Relaxed structures from a DFT study of the etch step (*Si)2(*SiH)SiH + HCl(g) → (*Si)2(*SiH)SiCl + H2(g) (HCl replacing H) on Si(100)-(2×1), with one H on each dimer atom

They can include metastable forms and reference structures, such as a clean host or a free molecule. Learned potentials proposed many of the starting structures, and made any amorphous part.

A slab (ClH25Si56), relaxed in r2SCAN+rVV10 with the first 32 atoms held:
82
Lattice="10.8715 0 0 0 10.8715 0 0 0 25" pbc="T T F"
H 0.806 0.806 6.005
H 6.239 0.804 6
H 1.912 1.912 6.005
H 7.35 1.914 6
H 3.524 3.524 6.005
H 8.957 3.522 6
H 4.63 4.63 6.005
H 10.068 4.632 6
H 0.804 6.239 6
H 6.242 6.242 6.005
H 7.348 7.348 6.005
H 1.914 7.35 6
H 3.522 8.957 6
H 8.959 8.959 6.005
H 4.632 10.068 6
H 10.066 10.066 6.005
Si 0 0 6.928
Si 5.436 0 6.928
Si 2.718 2.718 6.928
Si 8.154 2.718 6.928
Si 0 5.436 6.928
Si 5.436 5.436 6.928
Si 2.718 8.154 6.928
Si 8.154 8.154 6.928
Si 4.077 1.359 8.287
Si 9.513 1.359 8.287
Si 1.359 4.077 8.287
Si 6.795 4.077 8.287
Si 4.077 6.795 8.287
Si 9.513 6.795 8.287
Si 1.359 9.513 8.287
Si 6.795 9.513 8.287
Si 8.132 0.022 9.643
Si 5.459 2.695 9.643
Si 10.849 2.74 9.643
Si 8.176 5.413 9.643
Si 2.695 5.46 9.643
Si 0.025 8.131 9.643
Si 5.41 8.177 9.643
Si 2.741 10.847 9.643
Si 1.357 1.355 10.918
Si 4.077 4.079 10.917
Si 6.792 6.795 10.916
Si 9.516 9.514 10.918
Si 6.794 1.357 11.082
Si 9.513 4.077 11.081
Si 1.363 6.799 11.085
Si 4.073 9.51 11.086
Si 2.719 2.716 12.228
Si 5.434 5.438 12.237
Si 8.153 8.154 12.226
Si 0.005 10.866 12.242
Si 8.155 2.716 12.479
Si 0 5.441 12.479
Si 2.716 8.156 12.498
Si 5.433 10.868 12.482
Si 9.587 1.282 13.722
Si 3.996 1.431 13.72
Si 1.428 3.997 13.715
Si 6.725 4.152 13.72
Si 4.16 6.726 13.739
Si 9.437 6.875 13.717
Si 6.871 9.434 13.718
Si 1.281 9.587 13.75
Si 0.502 2.215 14.941
Si 4.941 3.211 14.936
Si 3.237 4.906 14.918
Si 7.658 5.938 14.937
Si 5.963 7.643 14.949
Si 8.652 10.368 14.939
Si 2.208 0.518 14.954
Si 10.347 8.662 14.951
H 0.125 2.602 16.333
H 5.305 2.844 16.336
H 2.856 5.241 16.334
H 8.039 5.559 16.33
H 5.618 8.021 16.348
H 10.684 8.277 16.35
H 8.268 10.746 16.331
H 2.591 0.181 16.354
H 2.825 6.935 16.921
Cl 2.725 8.18 17.246
